Relaxed structures: Pm-3m AuZn(100) on Pnma Tl2BeF4(001)

9 cells of AuZn(100) on 2 of Tl2BeF4(001), with [01-3] along [1-10]; the film is strained by +2.7% and −4.4% in the plane and +2.2% along its normal. The learned potential PET-MAD placed the film on the substrate, for up to three pairs of terminations. DFT then relaxed up to 6 Å on each side of the interface, with the rest of the substrate held and the rest of the film rigid, and the same atoms of each slab alone.

The interface (36 Au, 16 Be, 64 F, 32 Tl and 36 Zn atoms), relaxed in r2SCAN+rVV10:
184
Lattice="5.7316 7.598 0 -5.7316 7.598 0 0 0 46.08" pbc="T T F"
Tl -4.287 7.379 6.773
Tl 1.445 7.379 6.773
F -2.726 5.403 7.416
F -0.136 5.418 7.418
F 3.005 5.403 7.416
F -0.136 13.016 7.418
Tl -1.434 2.764 7.859
Tl -1.434 10.362 7.859
F 1.434 2.255 8.002
F -1.443 7.511 7.991
F 4.288 7.511 7.991
F 1.434 9.853 8.002
Be -1.436 5.963 8.053
Be 4.296 5.963 8.053
F -1.434 5.412 9.532
F -4.306 7.839 9.534
F 1.426 7.839 9.534
Be -4.301 9.39 9.474
Be 1.431 9.39 9.474
F -1.434 13.01 9.532
Tl 1.434 5.031 9.746
Tl 1.434 12.629 9.746
F 0.164 2.38 10.168
F -3.034 9.975 10.172
F 0.164 9.978 10.168
F 2.698 9.975 10.172
Tl -1.435 7.768 10.756
Tl 4.296 7.768 10.756
Tl -1.433 3.899 12.013
Tl -1.433 11.497 12.013
F -3.027 6.196 12.45
F 0.161 6.196 12.45
F 2.705 6.196 12.45
F 0.161 13.794 12.45
F 1.433 4.07 13.036
Tl -4.299 8.853 13.029
Tl 1.433 8.853 13.029
F 1.433 11.668 13.036
Be 1.433 5.613 13.125
Be 1.433 13.211 13.125
F -1.433 9.082 13.301
F 4.299 9.082 13.301
F -4.299 6.114 14.608
F 1.433 6.114 14.608
Be -1.433 1.985 14.784
Be -1.433 9.583 14.784
F -1.433 3.528 14.873
Tl -1.433 6.343 14.88
Tl 4.299 6.343 14.88
F -1.433 11.126 14.873
F -0.161 1.402 15.46
F -2.705 9 15.46
F -0.161 9 15.46
F 3.027 9 15.46
Tl 1.433 3.699 15.896
Tl 1.433 11.297 15.896
Tl -4.299 7.498 17.106
Tl 1.433 7.498 17.106
F -2.705 5.201 17.543
F -0.161 5.201 17.543
F 3.027 5.201 17.543
F -0.161 12.799 17.543
Tl -1.433 2.544 18.122
F -1.433 7.327 18.13
F 4.299 7.327 18.13
Tl -1.433 10.142 18.122
Be -1.433 5.784 18.218
Be 4.299 5.784 18.218
F 1.433 2.316 18.394
F 1.433 9.914 18.394
F -1.433 5.282 19.702
F -1.433 12.88 19.702
Be -4.299 9.412 19.877
Be 1.433 9.412 19.877
Tl 1.433 5.054 19.974
F -4.299 7.869 19.966
F 1.433 7.869 19.966
Tl 1.433 12.652 19.974
F 0.161 2.397 20.553
F -3.027 9.995 20.553
F 0.161 9.995 20.553
F 2.705 9.995 20.553
Tl -1.448 7.67 20.978
Tl 4.298 7.677 20.976
Tl -1.445 3.852 22.285
Tl -1.423 11.415 22.278
F 2.71 6.02 22.541
F -3.049 6.147 22.476
F 0.189 6.072 22.495
F 0.131 13.715 22.477
F 1.433 11.625 23.048
Tl 1.411 8.755 23.136
Be 1.414 13.175 23.146
Be 1.424 5.61 23.311
Tl -4.302 8.928 23.257
F 1.383 4.086 23.559
F 4.185 8.904 23.836
F -1.277 8.958 23.922
F -4.337 6.02 24.625
F 1.429 6.411 24.658
F -1.546 3.477 25.135
Be -1.317 1.972 25.211
Tl 4.349 6.325 25.159
F -1.429 11.154 25.164
Tl -1.574 6.37 25.255
Be -1.587 9.64 25.276
F 0.11 1.536 25.69
F -3.013 9.151 25.716
Tl 1.433 11.2 25.802
F 3.396 8.925 26.25
Tl 1.43 4.449 26.406
F -0.583 9.094 26.367
Zn -4.306 8.39 27.233
Au -3.595 5.996 27.642
Zn 3.62 8.845 28.214
Zn -1.247 4.904 28.3
Zn -0.792 9.227 28.345
Zn -0.295 13.41 28.348
Zn 0.206 2.776 28.432
Zn -2.32 11.795 28.36
Zn 0.54 6.76 28.603
Zn 2.015 11.372 28.792
Au 3.05 6.57 29.223
Au -3.208 9.637 29.366
Au -1.831 7.157 29.531
Au -0.014 0.401 29.678
Au 1.43 8.92 29.756
Au -0.286 11.292 29.922
Au 0.969 4.629 30.118
Au -1.704 2.96 30.154
Zn -1.492 5.257 31.313
Zn -3.609 7.569 31.304
Zn -0.909 9.062 31.268
Zn -2.547 11.736 31.328
Zn -0.167 13.52 31.31
Zn 3.605 8.251 31.42
Zn 0.65 2.408 31.461
Zn 1.195 6.798 31.463
Zn 1.801 10.998 31.533
Au -1.697 2.902 33.033
Au -3.647 5.516 32.99
Au 3.407 6.227 33.033
Au 1.389 8.859 33.018
Au -2.921 9.627 32.98
Au -0.455 11.361 32.986
Au 0.136 0.384 33.077
Au 0.808 4.607 33.057
Au -1.08 7.133 33.054
Zn 0.499 2.49 34.61
Zn 3.046 4.178 34.61
Zn -1.412 5.023 34.61
Zn 1.136 6.711 34.61
Zn -3.322 7.555 34.61
Zn 3.683 8.4 34.61
Zn -0.775 9.244 34.61
Zn 1.772 10.932 34.61
Zn -0.138 13.465 34.61
Au 0.185 0.377 36.189
Au -1.725 2.909 36.189
Au 0.822 4.598 36.189
Au -3.636 5.442 36.189
Au 3.369 6.286 36.189
Au -1.089 7.131 36.189
Au 1.459 8.819 36.189
Au -2.999 9.663 36.189
Au -0.452 11.352 36.189
Zn 0.497 2.484 37.864
Zn 3.044 4.173 37.864
Zn -1.414 5.017 37.864
Zn 1.134 6.705 37.864
Zn -3.324 7.549 37.864
Zn 3.681 8.394 37.864
Zn -0.777 9.238 37.864
Zn 1.77 10.926 37.864
Zn -0.14 13.459 37.864
Au 0.176 0.372 39.318
Au -1.735 2.904 39.318
Au 0.813 4.593 39.318
Au -3.645 5.437 39.318
Au 3.36 6.281 39.318
Au -1.098 7.125 39.318
Au 1.449 8.814 39.318
Au -3.008 9.658 39.318
Au -0.461 11.346 39.318

The strained slab of Pm-3m AuZn(100) alone (36 Au and 36 Zn atoms), relaxed in r2SCAN+rVV10:
72
Lattice="5.7316 7.598 0 -5.7316 7.598 0 0 0 25.6" pbc="T T F"
Zn -5.243 8.177 6.867
Zn -0.014 2.967 7.326
Zn 3.841 8.834 7.325
Zn 0.603 6.969 7.841
Au -3.472 6.708 7.902
Zn -1.338 5.156 7.955
Zn -1.032 9.245 8.032
Zn -2.311 11.741 7.97
Zn -0.21 13.486 7.998
Zn 1.999 11.833 8.241
Au 1.557 9.251 8.444
Au 3.092 6.684 8.513
Au -3.547 9.5 8.465
Au 1.086 4.634 8.973
Au -1.718 2.945 9.438
Au -0.24 11.307 9.423
Au -0.237 0.463 9.635
Au -1.311 7.19 9.589
Zn 0.683 2.647 10.717
Zn 1.116 6.664 10.745
Zn -3.594 7.615 10.689
Zn 3.149 8.325 10.664
Zn 3.062 4.134 10.762
Zn -0.125 13.435 10.899
Zn -1.375 4.998 10.981
Zn -0.756 9.27 10.979
Zn 1.817 10.877 10.965
Au -3.65 5.479 12.413
Au 3.337 6.273 12.397
Au -3.057 9.627 12.413
Au 0.118 0.391 12.544
Au -1.665 2.832 12.464
Au 0.86 4.602 12.512
Au -1.142 7.127 12.527
Au 1.419 8.785 12.525
Au -0.528 11.381 12.522
Zn 0.48 2.482 14.06
Zn 3.027 4.171 14.06
Zn -1.431 5.015 14.06
Zn 1.117 6.703 14.06
Zn -3.341 7.548 14.06
Zn 3.664 8.392 14.06
Zn -0.794 9.236 14.06
Zn 1.754 10.924 14.06
Zn -0.157 13.457 14.06
Au 0.167 0.369 15.639
Au -1.744 2.902 15.639
Au 0.803 4.59 15.639
Au -3.654 5.434 15.639
Au 3.351 6.279 15.639
Au -1.107 7.123 15.639
Au 1.44 8.811 15.639
Au -3.018 9.655 15.639
Au -0.47 11.344 15.639
Zn 0.478 2.476 17.314
Zn 3.026 4.165 17.314
Zn -1.432 5.009 17.314
Zn 1.115 6.697 17.314
Zn -3.343 7.542 17.314
Zn 3.662 8.386 17.314
Zn -0.796 9.23 17.314
Zn 1.752 10.919 17.314
Zn -0.159 13.451 17.314
Au 0.157 0.364 18.768
Au -1.753 2.896 18.768
Au 0.794 4.585 18.768
Au -3.664 5.429 18.768
Au 3.341 6.273 18.768
Au -1.117 7.118 18.768
Au 1.431 8.806 18.768
Au -3.027 9.65 18.768
Au -0.48 11.339 18.768

The interface (36 Au, 16 Be, 64 F, 32 Tl and 36 Zn atoms), relaxed in r2SCAN+rVV10:
184
Lattice="5.7316 7.598 0 -5.7316 7.598 0 0 0 46.08" pbc="T T F"
Tl -4.287 7.379 6.786
Tl 1.445 7.379 6.786
F -2.726 5.403 7.429
F -0.136 5.418 7.43
F 3.005 5.403 7.429
F -0.136 13.016 7.43
Tl -1.434 2.764 7.872
Tl -1.434 10.362 7.872
F 1.434 2.255 8.014
F -1.443 7.511 8.004
F 4.288 7.511 8.004
F 1.434 9.853 8.014
Be -1.436 5.963 8.065
Be 4.296 5.963 8.065
F -1.434 5.412 9.545
F -4.306 7.839 9.546
F 1.426 7.839 9.546
Be -4.301 9.39 9.486
Be 1.431 9.39 9.486
F -1.434 13.01 9.545
Tl 1.434 5.031 9.759
Tl 1.434 12.629 9.759
F 0.164 2.38 10.181
F -3.034 9.975 10.185
F 0.164 9.978 10.181
F 2.698 9.975 10.185
Tl -1.435 7.768 10.769
Tl 4.296 7.768 10.769
Tl -1.433 3.899 12.026
Tl -1.433 11.497 12.026
F -3.027 6.196 12.462
F 0.161 6.196 12.462
F 2.705 6.196 12.462
F 0.161 13.794 12.462
F 1.433 4.07 13.049
Tl -4.299 8.853 13.041
Tl 1.433 8.853 13.041
F 1.433 11.668 13.049
Be 1.433 5.613 13.138
Be 1.433 13.211 13.138
F -1.433 9.082 13.313
F 4.299 9.082 13.313
F -4.299 6.114 14.621
F 1.433 6.114 14.621
Be -1.433 1.985 14.797
Be -1.433 9.583 14.797
F -1.433 3.528 14.886
Tl -1.433 6.343 14.893
Tl 4.299 6.343 14.893
F -1.433 11.126 14.886
F -0.161 1.402 15.472
F -2.705 9 15.472
F -0.161 9 15.472
F 3.027 9 15.472
Tl 1.433 3.699 15.909
Tl 1.433 11.297 15.909
Tl -4.299 7.498 17.119
Tl 1.433 7.498 17.119
F -2.705 5.201 17.556
F -0.161 5.201 17.556
F 3.027 5.201 17.556
F -0.161 12.799 17.556
Tl -1.433 2.544 18.135
F -1.433 7.327 18.142
F 4.299 7.327 18.142
Tl -1.433 10.142 18.135
Be -1.433 5.784 18.231
Be 4.299 5.784 18.231
F 1.433 2.316 18.407
F 1.433 9.914 18.407
F -1.433 5.282 19.715
F -1.433 12.88 19.715
Be -4.299 9.412 19.89
Be 1.433 9.412 19.89
Tl 1.433 5.054 19.987
F -4.299 7.869 19.979
F 1.433 7.869 19.979
Tl 1.433 12.652 19.987
F 0.161 2.397 20.566
F -3.027 9.995 20.566
F 0.161 9.995 20.566
F 2.705 9.995 20.566
Tl -1.43 7.706 21.041
Tl 4.29 7.712 21.053
Tl -1.427 11.555 22.238
Tl -1.444 3.943 22.276
F 0.155 6.217 22.747
F -3.028 6.224 22.821
F 2.686 6.216 22.76
F 0.178 13.818 22.764
Tl -4.3 8.764 23.218
F 1.411 4.069 23.295
Tl 1.425 8.777 23.273
F 1.433 11.666 23.317
Be 1.415 5.618 23.421
F -1.422 9.158 23.433
F 4.379 9.153 23.532
Be 1.426 13.212 23.462
F 1.41 6.038 24.915
Be -1.461 9.597 24.938
Be -1.442 2.002 25.032
F -4.342 6.023 24.959
F -1.472 11.141 25.059
F -1.392 3.539 25.161
Tl 4.235 6.447 25.277
Tl -1.455 6.462 25.287
F -2.76 8.989 25.522
F -0.199 8.985 25.591
F 2.966 9.018 25.57
F -0.2 1.361 25.737
Tl 1.406 3.586 25.94
Tl 1.319 11.161 25.999
Au -5.138 8.33 28.107
Au -1.87 3.542 28.345
Au 0.506 5.185 28.318
Au -3.713 5.848 28.251
Au 3.221 6.65 28.262
Au -1.06 7.583 28.275
Au -2.738 9.962 28.331
Au -0.711 11.96 28.307
Au 1.752 9.12 28.371
Zn 4.067 8.823 29.508
Zn 0.519 2.891 29.599
Zn 2.784 4.567 29.742
Zn -0.53 9.715 29.704
Zn -0.186 14.025 29.726
Zn 1.618 11.364 29.79
Zn -1.597 5.557 29.917
Zn 1.09 7.161 29.888
Zn -3.272 7.951 29.86
Au 0.157 0.87 31.447
Au -1.768 3.299 31.431
Au 0.699 4.998 31.422
Au 3.352 6.774 31.364
Au -0.59 11.854 31.4
Au -3.796 5.894 31.468
Au -1.116 7.659 31.493
Au 1.479 9.267 31.501
Au -3.038 10.123 31.462
Zn 0.459 2.944 33.036
Zn 2.972 4.666 32.992
Zn -1.495 5.467 32.988
Zn 1.127 7.124 32.992
Zn -3.365 8.013 33.023
Zn 3.664 8.837 33.026
Zn -0.806 9.754 33.014
Zn 1.725 11.389 33.012
Zn -0.23 13.932 33.027
Au 0.138 0.837 34.624
Au -1.772 3.37 34.624
Au 0.775 5.058 34.624
Au -3.683 5.902 34.624
Au 3.322 6.747 34.624
Au -1.135 7.591 34.624
Au 1.412 9.279 34.624
Au -3.046 10.123 34.624
Au -0.499 11.812 34.624
Zn 0.459 2.947 36.203
Zn 3.006 4.636 36.203
Zn -1.452 5.48 36.203
Zn 1.095 7.168 36.203
Zn -3.362 8.013 36.203
Zn 3.643 8.857 36.203
Zn -0.815 9.701 36.203
Zn 1.732 11.389 36.203
Zn -0.178 13.922 36.203
Au 0.134 0.836 37.835
Au -1.776 3.368 37.835
Au 0.771 5.057 37.835
Au -3.687 5.901 37.835
Au 3.318 6.745 37.835
Au -1.14 7.589 37.835
Au 1.408 9.278 37.835
Au -3.05 10.122 37.835
Au -0.503 11.811 37.835
Zn 0.451 2.947 39.275
Zn 2.998 4.636 39.275
Zn -1.46 5.48 39.275
Zn 1.088 7.169 39.275
Zn -3.37 8.013 39.275
Zn 3.635 8.857 39.275
Zn -0.823 9.701 39.275
Zn 1.725 11.39 39.275
Zn -0.186 13.922 39.275

The strained slab of Pm-3m AuZn(100) alone (36 Au and 36 Zn atoms), relaxed in r2SCAN+rVV10:
72
Lattice="5.7316 7.598 0 -5.7316 7.598 0 0 0 24" pbc="T T F"
Au 0.355 0.693 6.546
Au -2.062 3.536 6.512
Au 0.625 4.992 6.525
Au -3.524 6.012 6.516
Au 3.73 6.661 6.473
Au -0.659 11.734 6.536
Au -0.904 7.487 6.588
Au 1.232 9.467 6.575
Au -3.277 10.236 6.568
Zn 1.419 7.159 7.757
Zn 3.647 8.882 7.768
Zn 0.195 2.889 7.94
Zn 2.902 4.72 7.992
Zn -3.187 8.066 8.042
Zn -0.994 9.662 8.02
Zn -1.458 5.48 8.13
Zn 1.588 11.516 8.076
Zn -0.008 13.835 8.076
Au 0.773 5.087 9.634
Au 3.37 6.814 9.614
Au 1.418 9.244 9.629
Au 0.142 0.839 9.677
Au -1.86 3.313 9.656
Au -3.64 5.95 9.741
Au -1.026 7.581 9.721
Au -3.166 10.201 9.688
Au -0.606 11.791 9.682
Zn 0.391 2.976 11.23
Zn 2.97 4.691 11.24
Zn -1.428 5.452 11.235
Zn 1.152 7.168 11.24
Zn -3.343 8.062 11.24
Zn -0.831 9.705 11.239
Zn 1.68 11.38 11.219
Zn -0.192 13.924 11.236
Zn 3.635 8.857 11.256
Au 0.135 0.848 12.848
Au -1.776 3.381 12.848
Au 0.772 5.07 12.848
Au -3.686 5.914 12.848
Au 3.319 6.758 12.848
Au -1.139 7.602 12.848
Au 1.409 9.291 12.848
Au -3.049 10.135 12.848
Au -0.502 11.823 12.848
Zn 0.455 2.959 14.427
Zn 3.003 4.647 14.427
Zn -1.455 5.491 14.427
Zn 1.092 7.18 14.427
Zn -3.366 8.024 14.427
Zn 3.64 8.868 14.427
Zn -0.818 9.713 14.427
Zn 1.729 11.401 14.427
Zn -0.182 13.934 14.427
Au 0.131 0.847 16.06
Au -1.78 3.38 16.06
Au 0.768 5.068 16.06
Au -3.69 5.912 16.06
Au 3.315 6.757 16.06
Au -1.143 7.601 16.06
Au 1.405 9.289 16.06
Au -3.053 10.134 16.06
Au -0.506 11.822 16.06
Zn 0.448 2.959 17.5
Zn 2.995 4.647 17.5
Zn -1.463 5.492 17.5
Zn 1.084 7.18 17.5
Zn -3.373 8.024 17.5
Zn 3.632 8.868 17.5
Zn -0.826 9.713 17.5
Zn 1.721 11.401 17.5
Zn -0.189 13.934 17.5
